Relaxed crystal structures

In2Sn3S7 (P21/m), relaxed in r2SCAN+rVV10:
{"group": "P2_1/m", "cell": {"a": 11.445, "b": 3.776, "c": 13.042, "beta": 105.8}, "sites": [["In", "2e", 0.0151, 0.25, 0.1246], ["In", "2e", 0.972, 0.25, 0.6111], ["Sn", "2e", 0.3091, 0.25, -0.0037], ["Sn", "2e", 0.3352, 0.25, 0.7231], ["Sn", "2e", 0.3906, 0.25, 0.3871], ["S", "2e", 0.1119, 0.25, 0.8203], ["S", "2e", 0.155, 0.25, 0.3265], ["S", "2e", 0.5886, 0.25, 0.7377], ["S", "2e", 0.601, 0.25, 0.1207], ["S", "2e", 0.621, 0.25, 0.4754], ["S", "2e", 0.8602, 0.25, 0.9364], ["S", "2e", 0.8816, 0.25, 0.4098]]}

Cs4In2S5 (P-1), relaxed in r2SCAN+rVV10:
{"group": "P-1", "cell": {"a": 7.738, "b": 9.718, "c": 11.177, "alpha": 73.41, "beta": 69.43, "gamma": 84.21}, "sites": [["Cs", "2i", 0.0076, 0.2885, 0.4084], ["Cs", "2i", 0.0413, 0.6863, 0.0468], ["Cs", "2i", 0.2649, 0.9734, 0.1618], ["Cs", "2i", 0.3681, 0.3239, 0.5957], ["In", "2i", 0.3827, 0.9106, 0.6675], ["In", "2i", 0.4664, 0.497, 0.1587], ["S", "2i", 0.2278, 0.0172, 0.8455], ["S", "2i", 0.2422, 0.608, 0.3149], ["S", "2i", 0.2904, 0.0099, 0.4629], ["S", "2i", 0.3204, 0.6453, 0.7295], ["S", "2i", 0.3348, 0.3494, 0.0603]]}
